Relaxed point defects in Ba3Zn2B3O9F (Pnma)

Each is one defect in a periodic cell, named by the atoms that it adds and removes. Nearby atoms may have rearranged, and its site needn't be the most stable one. Unless it was free, the lattice is the bulk crystal's, which may come from another functional.

O in place of one B atom (B23Ba24F8O73Zn16, charge +1), loosely relaxed in r2SCAN:
144
Lattice="-8.1255 0 7.138 -8.1255 0 -7.138 0 -17.3863 0" pbc="T T T"
Zn -8.687 -15.97 -6.482
Zn -8.684 -10.111 -6.481
O -10.214 -4.347 -5.3
O -8.847 -16.554 -4.683
O -8.847 -9.531 -4.682
Ba -8.437 -6.575 -4.665
Ba -8.435 -2.122 -4.666
Ba -10.729 -13.041 -4.553
O -10.734 -8.121 -4.396
O -10.734 -0.578 -4.397
B -10.158 -16.727 -4.273
B -10.157 -9.357 -4.271
O -5.503 -14.227 -3.983
F -8.187 -13.041 -4.019
O -5.502 -11.849 -3.992
B -10.662 -4.348 -4.007
O -10.838 -15.661 -3.715
O -10.837 -10.424 -3.713
O -5.399 -7.009 -3.402
O -5.399 -1.687 -3.401
O -10.884 -5.519 -3.297
O -10.882 -3.178 -3.293
O -5.15 -13.048 -3.149
F -8.101 -4.35 -3.127
B -6.114 -8.063 -2.872
Zn -11.655 -7.265 -2.909
Zn -3.506 -7.26 -2.909
Zn -11.654 -1.432 -2.91
Zn -3.507 -1.437 -2.908
B -6.116 -0.633 -2.873
O -5.573 -16.75 -2.768
O -5.57 -9.33 -2.765
Ba -5.569 -4.35 -2.598
Ba -7.911 -15.287 -2.499
Ba -7.907 -10.795 -2.5
O -7.418 -7.878 -2.463
O -7.42 -0.819 -2.463
O -5.879 -13.044 -1.974
O -14.153 -13.042 -1.811
O -10.079 -13.043 -1.72
O -2.009 -13.041 -1.735
Ba -11.904 -15.253 -1.098
Ba -3.706 -15.295 -1.059
Ba -11.901 -10.828 -1.1
Ba -3.704 -10.788 -1.063
O -11.488 -7.832 -1.099
O -3.349 -7.833 -1.102
O -11.489 -0.866 -1.099
O -3.35 -0.863 -1.102
Ba -9.631 -4.349 -0.981
Ba -1.499 -4.349 -0.966
O -9.629 -16.805 -0.822
O -1.481 -16.819 -0.827
O -9.627 -9.277 -0.823
O -1.479 -9.261 -0.825
B -10.182 -8.024 -0.695
B -2.04 -8.011 -0.694
Zn -7.584 -7.276 -0.663
Zn -7.583 -1.419 -0.662
B -10.183 -0.672 -0.694
B -2.04 -0.683 -0.695
F -4.044 -4.348 -0.456
B -9.635 -13.042 -0.427
B -1.559 -13.041 -0.447
F -12.164 -4.35 -0.446
O -6.835 -5.519 -0.27
O -6.834 -3.177 -0.274
O -14.95 -5.515 -0.246
O -14.945 -3.178 -0.248
O -9.47 -6.975 -0.146
O -1.336 -6.962 -0.143
O -9.47 -1.72 -0.145
O -1.336 -1.733 -0.145
O -14.931 -15.659 0.144
O -6.774 -15.617 0.116
O -6.773 -10.465 0.114
O -14.928 -10.423 0.145
O -9.404 -14.207 0.291
O -1.332 -14.21 0.271
O -9.402 -11.874 0.286
O -1.325 -11.872 0.268
F -4.147 -13.038 0.417
B -6.609 -4.347 0.439
F -12.231 -13.038 0.491
B -14.712 -4.347 0.461
Zn -8.654 -15.984 0.637
Zn -8.653 -10.097 0.635
B -14.213 -16.698 0.704
B -6.078 -16.677 0.678
B -14.212 -9.382 0.705
B -6.079 -9.405 0.677
O -6.646 -8.16 0.795
O -14.742 -8.126 0.837
O -14.74 -0.569 0.836
O -6.644 -0.537 0.797
Ba -14.831 -13.039 0.903
O -12.911 -16.465 1.114
O -4.78 -16.484 1.11
Ba -6.631 -13.039 1.075
O -12.909 -9.611 1.114
O -4.781 -9.597 1.11
Ba -12.487 -6.555 1.101
Ba -4.379 -6.567 1.105
Ba -12.488 -2.141 1.101
Ba -4.379 -2.128 1.104
O -14.243 -4.348 1.748
O -6.164 -4.346 1.732
O -10.202 -4.349 1.824
O -8.827 -16.511 2.463
O -8.826 -9.574 2.461
Ba -8.417 -6.569 2.456
Ba -8.418 -2.127 2.46
Ba -10.605 -13.038 2.57
O -10.719 -8.158 2.757
O -10.726 -0.532 2.757
B -10.127 -16.688 2.879
Zn -12.646 -16.072 2.929
Zn -4.61 -15.984 2.938
Zn -4.609 -10.097 2.94
Zn -12.65 -10.013 2.928
B -10.126 -9.391 2.878
B -10.658 -4.347 3.112
F -8.123 -13.04 3.165
O -5.36 -14.211 3.321
O -5.359 -11.871 3.324
O -10.819 -15.618 3.434
O -10.821 -10.459 3.434
O -5.418 -6.958 3.711
O -5.418 -1.737 3.713
O -10.896 -5.516 3.82
O -10.887 -3.176 3.82
B -5.585 -13.041 4.036
F -8.114 -4.35 4.013
B -6.117 -8.009 4.271
B -6.117 -0.686 4.271
O -5.555 -16.824 4.402
O -5.554 -9.257 4.403
Ba -5.571 -4.348 4.553
Ba -7.81 -15.296 4.685
Ba -7.807 -10.785 4.686
O -7.423 -7.822 4.685
O -7.423 -0.874 4.684
Zn -7.565 -7.273 6.506
Zn -7.565 -1.422 6.505

O in place of one B atom (B23Ba24F8O73Zn16, charge -3), loosely relaxed in r2SCAN:
144
Lattice="-8.1255 0 7.138 -8.1255 0 -7.138 0 -17.3863 0" pbc="T T T"
Zn -8.681 -10.129 -6.482
Zn -8.527 -15.879 -6.415
Ba -8.371 -6.585 -4.753
O -8.819 -9.424 -4.711
Ba -8.401 -2.12 -4.668
O -8.829 -16.415 -4.622
Ba -10.783 -13.043 -4.437
O -10.71 -8.042 -4.409
O -10.62 -0.569 -4.437
B -10.133 -16.672 -4.265
B -10.124 -9.29 -4.293
O -5.327 -14.404 -4.017
F -8.295 -13.169 -3.999
O -5.673 -11.602 -3.985
B -10.676 -4.322 -4.038
O -10.811 -10.359 -3.769
O -10.926 -15.684 -3.735
O -5.403 -6.898 -3.526
O -5.217 -1.864 -3.453
O -11.099 -5.419 -3.312
O -10.721 -3.115 -3.346
F -8.127 -4.413 -3.157
Zn -11.567 -1.389 -2.955
B -6.08 -7.931 -2.889
Zn -11.682 -7.259 -2.941
Zn -3.54 -7.284 -2.944
Zn -3.355 -1.45 -2.909
B -5.936 -0.822 -2.876
O -5.345 -16.994 -2.682
O -5.455 -9.115 -2.67
O -4.997 -14.024 -2.609
Ba -7.727 -10.937 -2.579
Ba -5.606 -4.395 -2.597
Ba -7.513 -15.144 -2.477
O -7.388 -7.701 -2.506
O -7.248 -1.053 -2.519
O -10.43 -13.035 -1.729
Ba -3.848 -10.881 -1.246
O -11.439 -0.811 -1.156
Ba -11.847 -10.895 -1.074
O -11.43 -7.761 -1.141
O -3.368 -7.771 -1.117
O -3.173 -0.901 -1.085
Ba -3.589 -15.388 -0.977
Ba -11.823 -15.164 -1.033
O -8.106 -13.051 -1.015
Ba -9.615 -4.373 -1.01
Ba -1.511 -4.387 -1.017
O -9.458 -16.875 -0.885
O -9.551 -9.218 -0.873
O -1.594 -9.323 -0.79
O -1.247 -16.93 -0.72
B -10.127 -7.995 -0.736
B -2.082 -8.045 -0.699
Zn -7.558 -7.353 -0.659
Zn -7.612 -1.396 -0.689
B -10.124 -0.668 -0.742
B -9.492 -13.039 -0.564
B -1.873 -0.757 -0.638
F -12.138 -4.368 -0.48
F -4.058 -4.267 -0.48
B -1.428 -12.934 -0.392
O -15.145 -5.366 -0.366
O -7.001 -3.253 -0.28
O -1.34 -7.003 -0.171
O -9.428 -6.935 -0.163
O -6.737 -5.58 -0.207
O -14.674 -3.084 -0.243
O -9.497 -1.775 -0.177
O -1.228 -1.854 -0.1
O -1.24 -14.257 0.01
O -6.782 -10.453 0.14
O -14.91 -10.267 0.114
O -6.773 -15.677 0.217
O -14.763 -15.616 0.247
O -9.767 -14.246 0.371
F -4.169 -13.081 0.35
F -12.399 -13.031 0.44
O -9.765 -11.852 0.358
B -6.604 -4.363 0.445
B -14.698 -4.304 0.413
Zn -8.714 -15.789 0.618
O -1.213 -11.953 0.566
Zn -8.729 -10.296 0.58
B -14.183 -9.221 0.638
B -6.084 -16.747 0.723
B -6.063 -9.412 0.679
O -6.59 -0.641 0.747
B -14.111 -16.716 0.758
O -6.591 -8.146 0.808
O -14.738 -7.958 0.765
O -14.757 -0.547 0.886
O -12.869 -9.358 1.03
O -12.787 -16.659 1.135
Ba -6.695 -13.064 1.076
O -4.753 -9.613 1.075
Ba -12.398 -6.556 1.102
Ba -4.352 -6.557 1.098
Ba -12.419 -2.089 1.063
Ba -4.319 -2.08 1.091
O -4.791 -16.577 1.19
Ba -14.763 -12.897 1.183
O -14.296 -4.435 1.71
O -6.106 -4.278 1.721
O -10.213 -4.439 1.824
O -2.108 -4.398 1.809
O -8.708 -16.562 2.425
O -8.846 -9.494 2.359
Ba -8.36 -6.636 2.395
Ba -8.381 -2.174 2.382
Ba -10.946 -13.027 2.598
O -10.65 -8.013 2.728
O -10.609 -0.571 2.728
Zn -12.818 -10.083 2.826
B -10.139 -9.301 2.8
B -9.989 -16.73 2.886
Zn -4.581 -10.121 2.91
Zn -12.545 -16.107 2.965
Zn -4.689 -15.976 3.002
F -8.266 -13.008 3.12
B -10.619 -4.343 3.128
O -5.245 -11.909 3.315
O -10.872 -10.319 3.353
O -10.663 -15.706 3.527
O -5.441 -14.239 3.475
O -5.3 -1.728 3.639
O -5.46 -6.941 3.704
O -10.592 -3.133 3.809
O -11.058 -5.422 3.875
F -8.09 -4.491 3.971
B -5.634 -12.998 4.081
B -6.145 -8.023 4.231
B -6.114 -0.768 4.23
O -5.577 -9.257 4.323
O -5.7 -16.867 4.396
Ba -5.575 -4.302 4.527
Ba -7.913 -10.799 4.64
O -7.455 -7.847 4.649
O -7.373 -1.16 4.637
Ba -7.855 -15.126 4.72
O -6.222 -12.886 5.299
O -9.929 -12.655 5.469
Zn -7.584 -7.208 6.43
Zn -7.482 -1.399 6.515

Zn in place of one F atom (B24Ba24F7O72Zn17, charge +1), loosely relaxed in r2SCAN:
144
Lattice="-8.1255 0 7.138 -8.1255 0 -7.138 0 -17.3863 0" pbc="T T T"
Zn -8.735 -15.918 -6.471
Zn -8.735 -10.167 -6.469
O -6.144 -4.346 -5.381
O -10.203 -4.349 -5.265
O -8.861 -16.596 -4.694
O -8.862 -9.483 -4.694
Ba -8.437 -6.542 -4.673
Ba -8.438 -2.149 -4.67
O -10.75 -8.117 -4.355
O -10.749 -0.576 -4.355
B -10.178 -16.717 -4.287
B -10.178 -9.363 -4.287
B -10.65 -4.347 -3.971
O -10.864 -15.622 -3.795
O -10.865 -10.457 -3.795
O -5.408 -14.235 -3.643
O -5.314 -11.873 -3.609
O -5.288 -6.85 -3.463
O -5.295 -1.845 -3.461
Zn -8.544 -13.024 -3.323
O -10.875 -5.517 -3.262
O -10.87 -3.176 -3.262
F -8.09 -4.347 -3.09
B -5.796 -13.044 -3.049
B -5.985 -7.883 -2.906
Zn -11.655 -7.26 -2.876
Zn -3.412 -7.228 -2.933
Zn -3.42 -1.464 -2.929
Zn -11.652 -1.435 -2.876
B -5.988 -0.809 -2.903
O -5.437 -16.938 -2.802
O -5.44 -9.143 -2.808
Ba -5.558 -4.348 -2.555
O -7.283 -7.689 -2.456
O -7.287 -0.999 -2.454
Ba -7.712 -15.698 -2.431
Ba -7.721 -10.376 -2.423
O -6.684 -13.027 -1.985
O -9.964 -13.038 -1.786
Ba -3.706 -15.385 -1.153
Ba -3.706 -10.704 -1.158
Ba -11.816 -15.281 -1.142
Ba -11.819 -10.803 -1.144
O -11.455 -7.839 -1.07
O -3.32 -7.8 -1.116
O -11.45 -0.863 -1.07
O -3.321 -0.899 -1.111
Ba -9.598 -4.342 -0.954
Ba -1.442 -4.346 -0.969
O -9.565 -16.841 -0.819
O -1.471 -16.831 -0.824
O -1.468 -9.252 -0.823
O -9.566 -9.242 -0.82
B -10.142 -7.998 -0.681
B -2.022 -8.002 -0.685
B -10.138 -0.7 -0.68
B -2.022 -0.696 -0.684
Zn -7.538 -7.224 -0.615
Zn -7.533 -1.468 -0.613
B -1.582 -13.043 -0.485
B -9.595 -13.04 -0.448
F -3.993 -4.357 -0.443
F -12.144 -4.349 -0.431
O -9.432 -6.945 -0.153
O -14.95 -5.518 -0.242
O -6.782 -5.501 -0.208
O -14.941 -3.174 -0.246
O -6.734 -3.173 -0.203
O -1.323 -6.964 -0.106
O -9.426 -1.753 -0.15
O -1.32 -1.732 -0.105
F -4.281 -13.044 0.049
O -6.762 -15.671 0.139
O -14.991 -15.613 0.142
O -14.99 -10.475 0.15
O -6.762 -10.401 0.14
O -9.427 -14.213 0.257
O -1.481 -14.217 0.256
O -9.426 -11.869 0.26
O -1.483 -11.867 0.252
F -12.185 -13.042 0.408
B -14.716 -4.346 0.467
B -6.527 -4.344 0.504
B -6.05 -16.715 0.705
B -14.229 -16.638 0.678
Zn -8.651 -15.964 0.66
Zn -8.652 -10.117 0.661
B -14.228 -9.448 0.683
B -6.047 -9.358 0.702
O -14.71 -8.171 0.82
O -6.598 -8.11 0.833
O -6.607 -0.572 0.843
O -14.712 -0.527 0.822
Ba -14.692 -13.047 0.924
Ba -6.737 -13.039 0.893
O -4.746 -16.504 1.102
O -12.93 -16.354 1.063
O -12.93 -9.733 1.07
O -4.745 -9.574 1.102
Ba -12.49 -6.552 1.098
Ba -4.315 -6.555 1.135
Ba -12.489 -2.143 1.097
Ba -4.32 -2.14 1.133
O -6.057 -4.355 1.786
O -10.18 -4.347 1.836
Ba -2.987 -13.042 2.284
O -8.82 -16.535 2.459
O -8.809 -9.532 2.455
Ba -8.38 -6.563 2.492
Ba -8.386 -2.121 2.496
Ba -10.701 -13.038 2.609
O -10.699 -8.116 2.695
O -10.706 -0.569 2.702
B -10.135 -16.717 2.841
B -10.124 -9.351 2.839
Zn -4.639 -15.989 2.932
Zn -12.718 -15.935 2.893
Zn -12.705 -10.146 2.898
Zn -4.64 -10.09 2.932
F -8.16 -13.035 3.075
O -5.427 -14.208 3.222
O -5.422 -11.874 3.225
B -10.551 -4.344 3.151
O -10.832 -15.651 3.384
O -10.817 -10.417 3.387
O -5.413 -6.973 3.754
O -5.412 -1.722 3.757
O -10.724 -5.51 3.882
O -10.719 -3.175 3.878
B -5.646 -13.041 3.952
F -8.043 -4.344 4.007
B -6.112 -8.03 4.303
B -6.109 -0.663 4.305
O -5.536 -16.802 4.433
O -5.54 -9.278 4.431
Ba -5.545 -4.347 4.571
Ba -7.841 -15.263 4.66
Ba -7.84 -10.816 4.661
O -7.419 -7.852 4.705
O -7.417 -0.838 4.706
O -9.975 -13.045 5.32
O -6.044 -13.042 5.258
Zn -7.558 -7.292 6.523
Zn -7.557 -1.403 6.523

Zn in place of one F atom (B24Ba24F7O72Zn17, charge +3), loosely relaxed in r2SCAN:
144
Lattice="-8.1255 0 7.138 -8.1255 0 -7.138 0 -17.3863 0" pbc="T T T"
Zn -8.669 -15.986 -6.506
Zn -8.657 -10.099 -6.501
O -6.186 -4.346 -5.407
O -10.203 -4.345 -5.309
O -8.873 -16.599 -4.719
O -8.859 -9.5 -4.709
Ba -8.448 -6.505 -4.714
Ba -8.453 -2.192 -4.716
O -10.801 -8.196 -4.371
O -10.817 -0.515 -4.387
B -10.193 -16.689 -4.309
B -10.178 -9.408 -4.296
B -10.649 -4.347 -4.016
O -10.826 -15.565 -3.793
O -10.811 -10.535 -3.781
O -5.49 -14.239 -3.73
O -5.449 -11.832 -3.686
O -5.203 -6.819 -3.481
O -5.226 -1.857 -3.477
B -5.933 -13.035 -3.313
O -10.862 -5.524 -3.314
O -10.859 -3.175 -3.305
F -8.096 -4.348 -3.113
B -5.919 -7.821 -2.919
Zn -11.662 -7.235 -2.91
Zn -3.34 -7.215 -2.932
Zn -11.666 -1.465 -2.911
Zn -3.36 -1.483 -2.933
B -5.942 -0.854 -2.913
O -5.425 -16.961 -2.782
O -5.401 -9.1 -2.79
Ba -5.573 -4.35 -2.561
Ba -7.708 -15.874 -2.525
Ba -7.665 -10.175 -2.519
O -7.224 -7.605 -2.493
O -7.247 -1.071 -2.489
O -7.088 -13.032 -2.429
Zn -8.833 -13.003 -2.247
O -14.16 -13.042 -1.833
O -10.467 -13.083 -1.588
Ba -11.964 -15.414 -1.118
Ba -3.658 -15.395 -1.125
Ba -11.953 -10.677 -1.113
Ba -3.653 -10.685 -1.13
O -11.453 -7.839 -1.108
O -3.296 -7.828 -1.125
O -11.463 -0.859 -1.11
O -3.306 -0.868 -1.126
Ba -9.602 -4.352 -0.971
Ba -1.43 -4.352 -1.007
O -9.58 -16.826 -0.878
O -9.572 -9.261 -0.877
O -1.439 -16.827 -0.849
O -1.432 -9.258 -0.84
B -10.14 -8.004 -0.725
B -1.994 -8.004 -0.7
B -10.15 -0.695 -0.726
B -2.002 -0.694 -0.705
Zn -7.523 -7.206 -0.633
Zn -7.535 -1.481 -0.63
F -3.989 -4.349 -0.479
B -1.521 -13.045 -0.374
F -12.133 -4.348 -0.448
O -14.909 -5.519 -0.294
O -14.912 -3.177 -0.295
B -9.932 -13.073 -0.193
O -9.42 -6.965 -0.191
O -6.765 -5.508 -0.19
O -6.759 -3.172 -0.18
O -9.432 -1.734 -0.19
O -1.3 -6.965 -0.13
O -1.308 -1.732 -0.135
O -14.92 -15.645 0.136
O -6.849 -15.581 0.082
F -4.338 -13.038 0.114
O -6.815 -10.489 0.082
O -14.908 -10.44 0.138
O -9.526 -11.886 0.302
O -9.671 -14.254 0.394
O -1.367 -14.212 0.378
O -1.341 -11.883 0.378
B -14.71 -4.348 0.425
F -12.171 -12.985 0.502
B -6.518 -4.344 0.515
Zn -8.709 -15.985 0.635
Zn -8.683 -10.096 0.623
B -14.223 -16.702 0.707
B -6.108 -16.62 0.65
B -14.211 -9.381 0.708
B -6.081 -9.447 0.652
Ba -14.693 -13.039 0.754
O -6.61 -8.191 0.762
O -14.76 -8.14 0.848
O -14.767 -0.559 0.845
O -6.631 -0.491 0.768
O -12.92 -16.474 1.109
O -4.817 -16.368 1.063
Ba -6.771 -13.034 1.054
O -4.79 -9.693 1.072
O -12.907 -9.605 1.108
Ba -4.327 -6.551 1.086
Ba -12.464 -6.527 1.083
Ba -12.47 -2.172 1.082
Ba -4.339 -2.144 1.086
O -6.016 -4.35 1.781
O -10.173 -4.346 1.8
Ba -2.981 -13.049 2.318
O -8.813 -9.613 2.439
O -8.826 -16.48 2.452
Ba -8.359 -6.557 2.467
Ba -8.372 -2.132 2.467
O -10.666 -8.144 2.695
O -10.685 -0.553 2.698
B -10.13 -16.702 2.85
Ba -10.748 -13.038 2.767
B -10.113 -9.384 2.842
Zn -12.693 -16.003 2.909
Zn -4.613 -16.008 2.911
Zn -12.675 -10.074 2.907
Zn -4.597 -10.085 2.915
B -10.513 -4.35 3.124
F -8.198 -13.043 3.158
O -5.393 -14.208 3.278
O -5.39 -11.88 3.275
O -10.842 -15.651 3.425
O -10.825 -10.433 3.42
O -5.419 -6.97 3.704
O -5.424 -1.732 3.705
O -10.643 -5.521 3.854
O -10.675 -3.182 3.853
B -5.614 -13.044 4.005
F -8.027 -4.339 3.973
B -6.102 -8.025 4.264
B -6.109 -0.679 4.264
O -5.528 -16.817 4.39
O -5.519 -9.271 4.391
Ba -5.531 -4.351 4.542
Ba -7.819 -15.32 4.646
Ba -7.816 -10.765 4.65
O -7.406 -7.871 4.683
O -7.413 -0.832 4.683
O -10.017 -13.042 5.458
Zn -7.534 -7.269 6.488
Zn -7.542 -1.431 6.488

Zn in place of one F atom (B24Ba24F7O72Zn17, charge +2, atomic moments summing to 0.5 μB), loosely relaxed in r2SCAN:
144
Lattice="-8.1255 0 7.138 -8.1255 0 -7.138 0 -17.3863 0" pbc="T T T"
Zn -8.722 -15.941 -6.487
Zn -8.723 -10.152 -6.482
O -6.162 -4.344 -5.386
O -10.189 -4.35 -5.278
O -8.861 -16.552 -4.693
O -8.858 -9.538 -4.689
Ba -8.441 -6.522 -4.69
Ba -8.44 -2.166 -4.684
B -10.178 -16.681 -4.285
B -10.176 -9.407 -4.283
O -10.745 -8.164 -4.346
O -10.752 -0.535 -4.346
B -10.644 -4.35 -3.987
O -10.854 -15.575 -3.791
O -10.857 -10.509 -3.792
O -5.483 -14.232 -3.684
O -5.38 -11.849 -3.593
O -5.25 -6.826 -3.475
O -5.259 -1.854 -3.474
O -10.866 -5.525 -3.282
O -10.866 -3.177 -3.282
B -5.896 -13.038 -3.154
F -8.088 -4.345 -3.091
Zn -8.728 -13.018 -2.979
B -5.952 -7.844 -2.911
Zn -11.642 -7.262 -2.882
Zn -3.379 -7.216 -2.937
Zn -3.388 -1.473 -2.939
Zn -11.643 -1.442 -2.881
B -5.96 -0.835 -2.908
O -5.426 -16.952 -2.797
O -5.418 -9.112 -2.799
Ba -7.704 -15.792 -2.452
Ba -7.689 -10.279 -2.45
O -7.251 -7.641 -2.466
Ba -5.555 -4.333 -2.546
O -7.257 -1.039 -2.46
O -6.95 -13.029 -2.2
O -10.106 -13.035 -1.689
Ba -3.684 -15.408 -1.161
Ba -3.683 -10.685 -1.161
Ba -11.85 -15.327 -1.121
Ba -11.855 -10.761 -1.125
O -11.444 -7.844 -1.075
O -3.308 -7.806 -1.124
O -11.437 -0.864 -1.074
O -3.313 -0.894 -1.121
Ba -9.601 -4.345 -0.953
Ba -1.428 -4.348 -0.979
O -9.556 -16.836 -0.829
O -1.458 -16.833 -0.836
O -9.555 -9.25 -0.836
O -1.455 -9.255 -0.831
B -10.131 -8.002 -0.69
B -2.01 -8.002 -0.69
B -10.125 -0.701 -0.688
B -2.014 -0.7 -0.692
Zn -7.518 -7.21 -0.614
Zn -7.508 -1.477 -0.607
B -1.567 -13.045 -0.451
F -12.138 -4.351 -0.438
F -3.98 -4.365 -0.448
B -9.661 -13.038 -0.344
O -14.942 -5.521 -0.251
O -14.934 -3.175 -0.26
O -9.416 -6.954 -0.164
O -6.782 -5.492 -0.196
O -6.702 -3.163 -0.179
O -9.405 -1.748 -0.163
O -1.314 -6.97 -0.104
O -1.316 -1.731 -0.107
F -4.353 -13.044 -0.002
O -14.98 -15.617 0.133
O -6.767 -15.641 0.118
O -14.98 -10.474 0.14
O -6.768 -10.43 0.121
O -9.453 -14.215 0.31
O -1.452 -14.213 0.302
O -9.455 -11.864 0.318
O -1.453 -11.876 0.3
F -12.191 -13.043 0.432
B -14.719 -4.346 0.457
B -6.506 -4.341 0.519
B -6.048 -16.681 0.693
B -14.234 -16.649 0.683
Zn -8.646 -15.98 0.659
Zn -8.649 -10.101 0.657
B -14.232 -9.442 0.69
B -6.044 -9.389 0.688
Ba -14.689 -13.053 0.841
O -14.723 -8.173 0.833
O -6.586 -8.138 0.809
O -14.731 -0.528 0.834
O -6.601 -0.539 0.831
Ba -6.784 -13.042 0.946
O -4.748 -16.456 1.096
O -12.935 -16.371 1.071
O -12.936 -9.728 1.082
O -4.747 -9.62 1.097
Ba -4.302 -6.554 1.127
Ba -12.48 -6.537 1.083
Ba -12.483 -2.154 1.087
Ba -4.31 -2.146 1.123
O -6.023 -4.363 1.794
O -10.175 -4.345 1.821
Ba -3.034 -13.045 2.251
O -8.824 -16.512 2.463
O -8.807 -9.545 2.456
Ba -8.364 -6.563 2.487
Ba -8.374 -2.115 2.493
Ba -10.718 -13.04 2.656
O -10.7 -8.126 2.684
O -10.704 -0.558 2.688
B -10.139 -16.707 2.837
B -10.122 -9.357 2.836
Zn -12.72 -15.962 2.894
Zn -4.631 -15.995 2.937
Zn -12.695 -10.104 2.906
Zn -4.632 -10.088 2.936
F -8.172 -13.035 3.114
B -10.526 -4.345 3.141
O -5.432 -14.207 3.231
O -5.427 -11.877 3.234
O -10.847 -15.645 3.385
O -10.82 -10.421 3.391
O -5.4 -6.98 3.747
O -5.404 -1.72 3.749
O -10.679 -5.513 3.872
O -10.684 -3.176 3.872
B -5.643 -13.042 3.967
F -8.028 -4.343 3.993
B -6.098 -8.031 4.301
B -6.097 -0.665 4.302
O -5.521 -16.803 4.436
O -5.526 -9.282 4.434
Ba -5.531 -4.349 4.563
Ba -7.83 -15.293 4.652
Ba -7.832 -10.787 4.654
O -7.405 -7.859 4.705
O -7.405 -0.832 4.705
O -6.032 -13.043 5.277
O -9.984 -13.046 5.362
Zn -7.55 -7.29 6.52
Zn -7.552 -1.41 6.517

Zn in place of one O atom (B24Ba24F8O71Zn17, charge +2), loosely relaxed in r2SCAN:
144
Lattice="-8.1255 0 7.138 -8.1255 0 -7.138 0 -17.3863 0" pbc="T T T"
Zn -8.435 -15.972 -6.719
Zn -8.773 -10.169 -6.458
O -8.811 -16.341 -4.875
O -8.972 -9.6 -4.659
Ba -8.355 -2.168 -4.667
Ba -10.566 -13.033 -4.582
Ba -8.52 -6.617 -4.639
O -10.877 -8.209 -4.38
B -10.046 -16.662 -4.345
O -10.499 -0.57 -4.344
B -10.283 -9.433 -4.238
F -8.056 -12.992 -4.057
B -10.696 -4.276 -4.027
O -5.339 -14.172 -3.826
O -10.783 -15.653 -3.727
O -5.217 -11.843 -3.704
O -10.93 -10.513 -3.659
O -10.891 -5.546 -3.504
O -5.342 -6.935 -3.428
O -5.481 -1.779 -3.432
O -10.995 -3.214 -3.181
B -5.528 -13.029 -3.06
F -8.145 -4.38 -3.146
Zn -3.593 -1.45 -2.951
Zn -11.704 -7.239 -2.905
Zn -3.479 -7.229 -2.867
Zn -11.515 -1.358 -2.885
B -6.145 -0.693 -2.913
O -5.543 -16.837 -2.833
B -6.094 -7.937 -2.842
O -5.622 -9.223 -2.742
Ba -5.605 -4.389 -2.57
Ba -7.774 -15.252 -2.522
Ba -7.837 -10.785 -2.503
O -7.445 -0.818 -2.48
O -7.359 -7.635 -2.382
O -2.088 -13.197 -1.779
O -5.988 -13.088 -1.776
O -14.268 -13.876 -1.72
O -9.798 -13.134 -1.719
O -3.333 -0.845 -1.168
Zn -14.492 -15.696 -1.116
Ba -3.957 -15.347 -1.107
Ba -11.441 -15.244 -1.099
Ba -3.785 -10.866 -1.11
O -3.439 -7.88 -1.063
O -11.375 -7.694 -1.091
O -11.443 -0.753 -1.056
Ba -11.827 -10.691 -1.024
Ba -9.624 -4.468 -0.976
Ba -1.527 -4.305 -0.953
O -1.568 -16.688 -0.884
O -9.59 -9.249 -0.904
O -9.457 -16.861 -0.809
O -1.517 -9.244 -0.79
B -2.036 -0.593 -0.761
B -10.079 -7.979 -0.703
Zn -7.565 -1.513 -0.699
B -10.113 -0.687 -0.671
B -1.471 -13.059 -0.551
B -2.13 -8.021 -0.646
Zn -7.409 -7.366 -0.489
F -12.177 -4.504 -0.483
B -9.533 -13.028 -0.384
F -4.081 -4.317 -0.436
O -7.01 -3.359 -0.407
O -14.835 -3.159 -0.253
O -15.165 -5.478 -0.233
O -9.474 -1.79 -0.166
O -1.283 -1.604 -0.198
O -9.318 -7.022 -0.075
O -1.464 -6.948 -0.086
O -6.951 -10.484 -0.004
O -0.776 -14.092 0.056
O -1.505 -11.856 0.136
O -6.644 -15.676 0.202
O -15.006 -10.477 0.204
O -6.776 -5.625 0.21
F -12.183 -13.058 0.296
O -9.585 -11.834 0.308
O -9.27 -14.161 0.399
F -4.006 -13.282 0.489
B -14.756 -4.361 0.459
Zn -8.524 -15.963 0.623
Zn -8.753 -10.101 0.628
B -6.624 -4.29 0.553
B -14.319 -16.779 0.653
B -6.017 -16.792 0.746
B -6.107 -9.663 0.724
B -14.301 -9.404 0.727
O -6.318 -8.321 0.821
O -14.85 -8.152 0.817
O -6.6 -0.643 0.756
O -14.656 -0.642 0.915
O -13.247 -16.036 0.992
Ba -14.662 -13.014 1.017
Ba -6.534 -12.973 0.964
O -12.995 -9.602 1.142
Ba -12.559 -6.64 1.101
Ba -12.389 -2.367 1.091
O -4.734 -16.639 1.237
Ba -4.326 -6.481 1.162
Ba -4.23 -2.073 1.151
O -5.029 -10.325 1.297
O -14.268 -4.393 1.735
O -2.115 -4.107 1.83
O -6.14 -3.947 1.786
O -10.266 -4.353 1.857
O -8.926 -16.732 2.324
O -8.851 -9.45 2.41
Ba -8.385 -2.126 2.433
Ba -10.797 -12.885 2.516
Ba -8.446 -6.514 2.504
O -10.921 -0.61 2.595
B -10.264 -16.808 2.655
O -10.767 -8.076 2.72
B -10.155 -9.293 2.843
Zn -12.786 -15.941 2.863
Zn -4.577 -15.832 2.95
Zn -12.726 -10.015 2.983
O -10.876 -15.654 3.135
F -8.154 -12.805 3.092
O -5.133 -13.984 3.206
Zn -4.736 -10.322 3.155
B -10.67 -4.375 3.166
O -10.816 -10.359 3.43
O -5.293 -1.507 3.747
O -5.472 -6.863 3.782
O -11.057 -3.232 3.841
O -10.702 -5.542 3.923
F -8.118 -4.207 4.047
Ba -8.549 -15.05 4.328
B -5.573 -13.258 4.29
O -5.433 -11.895 4.28
B -6.154 -7.94 4.306
B -6.072 -0.546 4.308
O -5.581 -16.619 4.482
O -5.565 -9.174 4.452
Ba -5.57 -4.232 4.536
Ba -7.896 -10.606 4.683
O -7.475 -7.798 4.699
O -7.363 -0.784 4.706
Zn -7.697 -7.268 6.521
Zn -7.52 -1.472 6.481
